Relaxed structures: amorphous Zn76Si24 oxide

A learned potential made each cell by melting and quenching, and DFT then relaxed it at 0 K.

A cell of the glass, with its volume free (O56Si11Zn34), relaxed in r2SCAN+rVV10:
101
Lattice="10.7352 0 0 0 10.7352 0 0 0 10.7352" pbc="T T T"
Zn 0.968 2.328 0.002
O 5.147 6.739 0.094
Si 9.188 9.379 0.2
O 0.067 9.499 0.332
Si 3.226 0.649 0.515
O 9.117 2.662 0.529
O 5.683 4.23 0.473
Si 4.445 5.311 0.522
O 8.901 5.262 0.51
O 8.625 7.884 0.496
Zn 1.738 8.57 0.641
Zn 1.808 5.565 0.842
O 3.872 2.058 1.026
O 0.562 4.11 0.955
Zn 7.759 1.372 1.144
Si 9.671 4.03 1.224
O 8.681 10.414 1.364
O 2.71 10.276 1.596
O 0.792 1.554 1.777
O 3.578 5.445 1.9
Zn 10.638 10.684 1.925
Zn 8.16 7.651 2.33
O 6.462 1.383 2.479
Zn 4.912 2.472 2.574
O 1.76 7.679 2.609
O 9.916 6.985 2.807
O 9.607 3.946 2.874
Zn 0.637 2.969 2.989
O 5.105 8.723 3.249
Zn 6.328 10.432 3.182
Si 0.383 7.851 3.494
O 0.107 9.477 3.526
Zn 2.457 10.674 3.469
O 6.819 6.565 3.604
Zn 3.364 8.025 3.688
O 7.572 8.99 3.712
Zn 3.597 4.867 3.761
O 3.548 1.568 3.858
O 5.228 3.783 3.993
Zn 9.611 5.561 4.063
Si 6.306 8.024 4.144
O 1.988 3.724 4.176
O 1.089 1.275 4.601
Zn 6.663 4.906 4.666
Si 2.391 2.261 4.837
Zn 10.242 0.001 4.917
O 3.6 6.446 4.886
O 0.422 7.046 4.95
O 2.884 9.551 5.034
O 5.878 0.313 5.167
O 8.625 1.07 5.178
Zn 5.013 2.277 5.276
O 8.541 4.849 5.431
Zn 8.872 2.986 5.657
O 5.84 8.124 5.711
Si 7.209 0.816 6.001
Zn 2.067 6.58 6.011
Zn 4.623 9.697 5.961
O 3.241 2.428 6.223
O 6.794 2.387 6.299
Zn 4.865 6.546 6.416
O 10.321 9.555 6.449
O 10.554 3.115 6.641
O 6.122 5.128 6.552
Zn 1.685 9.806 6.654
Zn 10.479 7.688 6.921
O 1.654 8.004 7.318
O 7.415 10.649 7.301
O 1.356 0.892 7.377
Zn 7.912 5.584 7.415
O 1.998 5.355 7.518
Zn 5.969 3.558 7.698
Zn 0.178 4.783 7.711
Si 0.341 2.07 7.805
O 3.943 10.242 7.802
Zn 9.348 10.342 7.828
O 9.717 6.28 8.031
Zn 3.158 1.357 8.084
O 4.395 6.79 8.268
O 9.777 1.388 8.494
Zn 2.973 4.069 8.511
O 4.441 2.797 8.61
O 7.657 3.962 8.642
O 0.995 3.149 8.884
Zn 2.329 6.98 8.861
O 7.029 6.556 9.017
O 5.638 8.836 9.239
Zn 6.856 10.44 9.188
Si 5.583 7.173 9.303
Si 4.137 9.573 9.289
Zn 8.429 2.401 9.365
O 8.639 9.699 9.461
O 3.001 8.623 9.859
O 2.238 1.018 10.017
O 6.878 1.411 10.056
O 3.241 4.98 10.211
Zn 9.828 6.665 10.157
Zn 7.252 5.005 10.271
Zn 5.254 2.428 10.364
O 1.004 6.859 10.414
O 4.498 10.713 10.4

A cell of the glass, with its volume free (O57Si11Zn35), relaxed in r2SCAN+rVV10:
103
Lattice="10.7994 0 0 0 10.7994 0 0 0 10.7994" pbc="T T T"
Zn 7.212 4.417 0.079
O 3.324 4.481 0.109
Si 0.448 2.548 0.231
O 7.067 2.556 0.25
Zn 1.777 5.546 0.294
O 9.3 8.332 0.301
Zn 3.309 2.346 0.394
Si 9.584 9.944 0.437
O 9.822 1.917 0.498
Zn 1.869 8.96 0.45
O 4.495 0.775 0.581
O 0.253 4.189 0.691
O 0.996 7.152 0.823
O 0.343 10.106 0.986
O 1.592 1.96 1.227
O 5.746 5.246 1.2
O 8.646 5.412 1.157
O 6.632 7.946 1.197
Zn 4.685 8.103 1.344
Si 4.279 4.658 1.432
Zn 5.918 1.782 1.522
O 8.617 10.463 1.681
Si 9.898 4.701 1.86
O 4.374 3.131 2.048
O 3.064 8.955 2.052
Zn 3.865 10.733 2.227
Zn 8.985 1.441 2.276
Zn 7.359 9.258 2.388
Zn 1.005 0.38 2.485
O 3.329 5.542 2.472
Zn 6.815 6.431 2.561
O 9.42 3.352 2.713
Zn 0.641 7.199 2.673
O 5.671 10.343 2.939
O 10.629 5.52 3.051
O 5.125 7.264 3.158
O 6.888 1.969 3.28
Zn 7.627 3.707 3.575
O 2.516 0.182 3.682
O 10.381 0.992 3.727
Si 4.106 6.216 3.818
Zn 3.764 3.387 3.94
Zn 0.137 2.905 3.972
O 7.633 5.481 3.992
Zn 2.841 8.938 4.011
O 0.955 8.318 4.128
O 7.151 8.734 4.331
O 1.983 3.032 4.512
O 4.831 4.911 4.475
Si 5.893 9.752 4.459
Si 6.264 1.734 4.833
O 3.128 6.988 4.82
O 4.667 1.928 4.906
Zn 9.374 5.512 5.081
O 4.467 9.439 5.147
Zn 2.777 1.251 5.244
O 9.634 7.486 5.295
Zn 10.24 0.133 5.402
O 6.575 0.211 5.356
Si 0.301 8.046 5.605
O 7.163 2.797 5.681
O 10.244 3.728 5.658
Zn 6.373 5.074 5.772
Zn 7.805 7.701 6.096
Zn 4.313 7.782 6.213
Zn 1.323 3.6 6.268
O 0.493 9.528 6.316
O 5.978 6.984 6.433
O 8.162 5.548 6.645
O 1.017 6.984 6.645
Zn 9.031 2.556 6.668
O 9.179 0.626 6.873
O 1.908 1.785 6.987
Zn 7.299 10.607 7.31
O 5.52 4.291 7.529
O 2.048 4.731 7.6
O 8.047 8.903 7.59
O 3.412 8.433 7.786
Zn 6.454 2.74 7.927
Zn 1.797 9.545 7.933
Si 1.17 6.049 7.954
Zn 6.279 6.136 8.132
Zn 9.663 9.749 8.206
Zn 8.879 4.959 8.306
O 6.167 0.905 8.38
O 8.392 3.046 8.457
Zn 3.879 4.438 8.53
Si 2.216 1.724 8.588
O 10.576 5.822 8.768
O 2.658 0.196 8.952
O 3.546 2.537 9.117
O 4.56 6.294 9.061
Si 3.528 7.504 9.113
O 0.418 8.99 9.104
O 2.057 6.708 9.185
Zn 4.643 0.532 9.425
O 0.957 2.372 9.471
O 7.538 5.798 9.531
Zn 8.376 1.688 9.885
O 9.052 10.665 9.876
Zn 10.611 7.407 10.003
O 3.644 8.414 10.432
Zn 7.809 7.217 10.709

A cell of the glass, with its volume free (O57Si11Zn35), relaxed in r2SCAN+rVV10:
103
Lattice="10.7771 0 0 0 10.7771 0 0 0 10.7771" pbc="T T T"
Zn 6.413 4.378 0.126
Si 8.998 0.411 0.284
O 3.079 3.574 0.347
O 10.066 9.97 0.311
Si 8.565 5.909 0.414
O 4.8 10.772 0.422
Zn 6.261 9.37 0.54
O 8.738 4.271 0.706
Zn 0.048 8.153 0.702
O 5.21 7.721 0.773
O 7.534 0.026 0.897
O 2.088 1.024 1.001
Zn 3.184 7.782 0.997
Zn 6.047 1.352 1.104
O 9.581 1.671 1.178
O 2.229 6.094 1.203
Si 9.522 3.199 1.689
Zn 3.767 4.851 1.734
O 7.931 6.608 1.746
O 5.689 4.8 1.801
Zn 3.367 10.647 1.832
Zn 2.026 2.687 2.009
O 0.248 3.661 2.026
Zn 5.993 6.728 2.377
O 10.362 8.139 2.615
O 3.279 8.903 2.618
Zn 1.269 5.356 2.796
O 5.738 1.916 2.977
O 8.546 3.165 3.02
Zn 6.671 3.662 3.131
Zn 9.127 6.732 3.211
O 2.729 4.079 3.258
O 3.289 1.075 3.441
O 4 6.508 3.492
O 5.748 8.392 3.612
O 0.349 10.508 3.661
Si 4.135 8.109 3.766
O 10.503 5.591 3.922
Si 10.263 9.177 3.87
O 8.731 9.769 4.102
Si 4.667 1.527 4.181
Zn 9.904 3.817 4.332
Zn 1.612 0.898 4.399
Zn 9.343 0.885 4.441
Zn 4.116 4.772 4.547
O 6.195 4.972 4.467
O 0.037 2.205 4.687
O 7.98 6.947 4.838
Zn 7.216 8.809 4.845
O 5.167 0.33 5.201
O 4.469 2.82 5.175
O 10.68 8.334 5.227
O 3.528 8.534 5.23
Si 7.283 5.622 5.48
O 8.548 4.597 5.678
Zn 10.325 6.262 5.738
Zn 1.765 8.118 5.824
O 8.205 1.348 5.916
O 1.554 6.145 5.986
O 2.072 1.063 6.282
Zn 6.391 1.111 6.438
Zn 0.666 2.501 6.51
Zn 4.61 9.523 6.482
O 3.92 5.371 6.615
O 6.452 8.839 6.663
Zn 3.432 2.377 6.752
Zn 8.272 3.167 6.871
O 6.512 5.85 6.905
Si 2.31 5.33 7.144
O 2.026 3.741 7.151
O 6.5 2.797 7.529
O 9.725 6.566 7.51
Zn 10.143 8.412 7.463
O 9.924 2.565 7.604
O 1.227 8.823 7.597
Zn 9.032 0.785 7.688
Si 5.107 5.74 7.692
O 8.745 9.661 7.659
Zn 1.903 10.626 7.758
Si 7.156 9.452 8.015
O 6.427 0.142 8.178
O 3.656 9.739 8.161
O 4.669 7.062 8.485
O 4.199 1.996 8.581
O 2.114 6.026 8.614
Si 5.543 2.926 8.81
O 5.131 4.529 8.832
Zn 2.633 8.032 8.832
Zn 10.391 5.588 8.896
O 1.303 1.054 9.174
Zn 4.762 0.031 9.272
Zn 10.563 2.381 9.438
O 6.965 8.759 9.461
O 8.998 1.116 9.603
O 0.287 4.137 9.814
Zn 5.995 7.143 9.862
Zn 2.708 2.048 10.089
O 7.391 5.814 10.057
O 6.147 2.599 10.29
Zn 1.892 4.968 10.398
O 1.833 8.66 10.611
O 9.914 6.623 10.684
Zn 1.117 10.536 10.675

A cell of the glass, with its volume free (O56Si11Zn34), relaxed in r2SCAN+rVV10:
101
Lattice="10.7253 0 0 0 10.7253 0 0 0 10.7253" pbc="T T T"
Si 3.151 5.13 0.188
O 5.545 2.56 0.252
O 6.381 6.766 0.394
O 10.269 1.138 0.452
Zn 7.409 5.045 0.496
O 9.252 8.598 0.561
O 3.049 6.653 0.702
Zn 0.194 5.18 0.85
O 2.103 9.606 0.848
O 9.177 4.22 0.978
Zn 9.347 10.354 1.204
O 3.8 4.207 1.424
O 2.067 1.59 1.514
Si 6.484 10.198 1.509
O 4.888 10.45 1.536
Si 5.208 3.292 1.633
O 7.634 0.551 1.929
O 6.383 4.331 2.076
Zn 5.668 7.286 2.136
Zn 0.292 1.455 2.333
Zn 2.18 3.326 2.299
O 6.803 8.848 2.373
Si 1.571 9.405 2.418
Zn 3.598 0.782 2.49
O 1.206 4.949 2.552
O 1.383 7.838 2.722
O 0.138 10.192 2.678
Zn 2.676 6.361 2.807
O 4.743 2.335 2.857
Zn 8.846 3.795 2.853
O 4.452 6.586 3.32
O 2.711 10.029 3.43
O 9.744 2.214 3.494
Zn 8.275 1.027 3.701
Zn 0.14 6.818 3.75
Zn 5.684 5.252 3.911
O 9.682 5.258 4.047
O 7.266 6.579 4.028
Zn 7.852 8.508 4.019
O 2.195 2.733 4.273
O 7.578 4.055 4.546
Zn 0.758 4.255 4.625
O 9.653 7.99 4.594
Zn 4.074 2.729 4.721
Si 8.253 5.541 4.832
O 8.198 10.32 4.865
O 1.594 5.993 4.967
Zn 10.197 9.767 5.079
O 5.63 1.43 5.284
Zn 2.808 9.423 5.289
Zn 1.202 1.536 5.395
O 4.974 4.274 5.431
O 1.144 10.452 5.807
Zn 6.563 3.068 5.863
O 4.782 9.551 5.933
O 0.239 3.084 6.157
Si 5.215 0.321 6.408
O 8.395 5.989 6.372
O 2.746 7.833 6.427
Si 1.864 6.45 6.526
Zn 9.735 7.438 6.647
O 3.736 0.906 6.912
Zn 8.202 10.608 6.888
O 9.533 9.262 7.025
Zn 4.621 5.127 7.134
O 8.382 3.271 7.16
O 2.703 5.287 7.333
O 9.749 1.077 7.39
Si 9.938 2.672 7.353
O 0.502 6.558 7.357
Zn 4.397 8.251 7.402
O 6.411 0.248 7.534
O 5.603 6.724 7.799
Zn 0.325 10.212 7.802
O 5.928 3.352 7.86
Zn 7.506 6.349 8.04
Si 3.169 1.179 8.421
Si 7.43 3.403 8.511
Zn 1.562 4.173 8.536
O 3.005 2.773 8.56
O 10.51 3.303 8.749
O 1.779 0.448 8.766
O 8.722 7.5 9.078
O 7.606 4.808 9.281
Zn 4.677 3.207 9.414
O 3.806 8.39 9.358
O 0.404 8.987 9.39
O 4.325 0.656 9.45
Zn 6.339 0.822 9.509
O 7.784 2.157 9.479
O 4.249 5.073 9.723
Zn 4.991 6.877 9.737
Si 10.039 7.937 9.98
Zn 1.978 7.921 10.242
Zn 9.502 2.702 10.397
O 1.754 4.434 10.505
O 0.266 6.749 10.517
Zn 7.493 8.189 10.484
Zn 1.298 0.519 10.632
Zn 4.014 9.836 10.62
O 6.71 9.946 10.604

A cell of the glass, with its volume free (O57Si11Zn35), relaxed in r2SCAN+rVV10:
103
Lattice="10.8628 0 0 0 10.8628 0 0 0 10.8628" pbc="T T T"
O 8.118 7.795 0.129
O 6.851 0.513 0.341
O 3.778 7.2 0.33
O 1.615 5.487 0.5
Zn 2.418 8.599 0.609
Zn 4.902 0.549 0.658
Zn 5.117 8.567 0.834
O 10.499 3.962 1.103
O 10.181 6.644 1.188
O 4.032 4.009 1.305
Zn 9.116 2.84 1.547
Zn 5.996 3.498 1.468
Si 0.31 5.342 1.482
Zn 3.305 5.785 1.503
O 3.851 10.008 1.527
O 2.324 1.732 1.616
Zn 7.862 10.774 1.891
O 4.942 1.91 2.227
Si 3.479 2.712 2.167
Zn 7.738 7.706 2.163
O 1.57 8.653 2.273
O 9.245 1.161 2.454
O 5.854 8.315 2.535
O 7.566 3.582 2.592
O 8.804 9.202 2.656
Zn 2.38 10.671 2.72
O 6.968 6.069 2.9
O 0.818 5.482 3.028
Zn 10.671 9.097 2.958
Zn 4.969 9.821 3.292
O 0.612 0.034 3.434
O 3.496 6.304 3.402
O 6.648 10.849 3.451
Zn 1.707 7.224 3.609
Si 10.22 1.019 3.742
O 3.063 3.162 3.661
Si 7.594 4.8 3.689
Zn 5.321 6.846 3.67
Zn 5.449 1.366 4.068
O 10.78 2.479 4.131
O 3.762 0.181 4.197
O 9.034 5.161 4.347
Zn 10.821 4.386 4.424
Zn 7.994 9.953 4.524
O 0.128 7.936 4.583
Zn 3.105 4.867 4.667
Zn 1.799 2.283 4.789
O 6.494 4.522 4.879
O 9.461 0.29 5.029
O 7.773 7.957 5.069
Zn 9.429 6.934 5.191
O 5.189 7.738 5.614
O 6.068 2.053 5.73
O 1.393 4.082 5.771
O 2.639 8.908 5.82
Si 5.75 3.623 6.034
Zn 3.018 10.839 5.982
O 4.206 4.008 6.079
O 2.882 6.397 6.168
Si 6.687 8.305 6.231
O 6.669 9.906 6.319
O 1.533 1.216 6.361
Si 3.668 7.782 6.393
Zn 0.764 8.328 6.393
Zn 10.591 0.382 6.63
O 10.385 6.866 6.968
Zn 6.023 0.621 7.184
Zn 0.719 2.952 7.309
Zn 2.651 4.842 7.268
O 4.115 0.494 7.496
O 6.459 3.899 7.492
O 8.979 4.723 7.53
O 9.915 1.957 7.609
Zn 8.236 2.859 7.632
O 7.138 7.56 7.595
O 0.263 9.699 7.766
O 3.999 8.107 7.921
Zn 7.313 5.655 8.002
Si 10.207 5.678 8.05
O 0.747 4.896 8.318
Zn 3.328 1.998 8.516
O 7.182 1.368 8.572
O 3.447 3.976 8.834
Zn 3.944 9.977 8.964
O 1.335 2.431 9.305
Zn 5.296 4.172 9.295
Zn 4.483 7.087 9.426
Si 0.588 9.607 9.372
Zn 10.313 1.752 9.537
O 6.042 5.951 9.474
O 9.572 6.184 9.48
Zn 6.958 8.012 9.484
O 2.148 9.239 9.666
O 5.462 9.084 9.913
Zn 1.728 4.208 9.973
O 3.723 0.853 10.06
O 10.567 8.466 10.118
O 0.276 0.116 10.194
Si 7.246 1.711 10.16
O 8.747 2.231 10.52
O 6.224 2.961 10.485
Zn 1.916 1.071 10.729
Si 9.624 7.287 10.663

A cell of the glass, with its volume free (O57Si11Zn35), relaxed in r2SCAN+rVV10:
103
Lattice="10.734 0 0 0 10.734 0 0 0 10.734" pbc="T T T"
O 0.836 1.084 0.082
Zn 1.301 6.372 0.112
O 5.796 7.151 0.052
O 4.167 1.628 0.289
Zn 3.579 4.204 0.447
O 7.773 9.61 0.719
Zn 1.227 9.997 0.781
O 1.727 3.662 0.867
O 7.642 1.894 0.966
Si 8.568 3.288 1.025
Zn 9.117 8.115 1.004
Zn 2.31 1.838 1.115
O 7.503 4.543 1.162
Zn 4.046 7.179 1.248
O 2.214 8.218 1.185
Zn 6.493 8.257 1.519
Zn 5.701 2.221 1.553
Zn 4.377 10.405 1.713
O 0.636 6.304 1.992
O 10.643 8.907 1.966
O 4.543 3.639 2.093
Zn 0.543 4.411 2.146
Zn 7.665 0.163 2.226
O 2.522 0.283 2.322
O 9.582 3.285 2.291
Si 1.132 7.81 2.343
O 4.809 8.67 2.301
O 7.933 7.401 2.477
O 5.816 0.662 2.708
Zn 7.808 5.525 2.907
O 4.584 6.151 2.894
Si 4.843 4.648 3.335
O 8.639 10.334 3.729
O 1.198 3.724 3.816
O 1.524 8.185 3.83
O 6.371 4.421 3.92
Zn 10.404 9.435 3.927
Si 2.457 0.343 3.996
Zn 4.379 8.189 4.078
Zn 10.035 3.419 4.187
O 9.309 5.276 4.181
Zn 7.791 8.5 4.198
O 2.955 1.851 4.419
O 0.914 0.149 4.495
Zn 5.469 0.125 4.618
O 3.776 4.293 4.613
O 3.619 10.151 4.627
Si 2.405 3.325 4.793
O 9.501 7.857 4.871
O 6.134 8.973 4.985
Zn 7.222 3.261 5.214
Zn 8.3 0.684 5.298
Si 9.748 6.332 5.369
O 9.159 2.472 5.536
O 6.519 1.42 5.644
O 3.773 7.314 5.633
Zn 1.867 7.65 5.659
O 0.565 6.145 5.842
Zn 4.391 5.575 6.079
O 1.813 3.379 6.295
Zn 0.39 10.487 6.372
O 9.15 10.18 6.474
O 8.774 5.917 6.618
Zn 5.634 8.13 6.663
O 6.12 6.178 6.758
O 1.479 9.05 6.918
Zn 10.35 2.82 7.009
O 7.222 3.792 7.091
O 4.408 2.932 7.327
Si 7.413 5.39 7.34
Zn 1.336 5.18 7.36
Zn 6.15 2.119 7.464
O 0.645 1.251 7.603
Zn 2.503 1.928 7.601
O 3.384 5.295 7.753
Zn 2.992 9.526 7.843
Si 8.62 9.513 7.859
O 7.079 9.032 7.97
O 9.635 8.243 8.075
O 4.392 8.291 8.233
O 0.01 4.153 8.335
Si 3.923 3.92 8.514
O 3.502 0.489 8.578
O 1.293 6.843 8.707
O 7.674 5.651 8.929
Zn 3.391 6.867 8.946
O 8.926 10.672 8.989
Si 0.119 7.928 9.073
Zn 0.076 0.359 9.221
O 6.069 1.175 9.155
O 2.596 3.23 9.156
Zn 9.466 5.178 9.383
Zn 5.901 8.576 9.489
O 4.999 4.204 9.701
O 0.753 9.278 9.695
Si 4.622 0.668 9.754
Zn 0.705 3.083 9.964
Zn 7.545 0.416 10.208
O 10.103 7.014 10.313
O 9.479 3.493 10.443
Zn 6.424 5.376 10.4
O 4.926 9.997 10.516
O 3.151 6.03 10.67
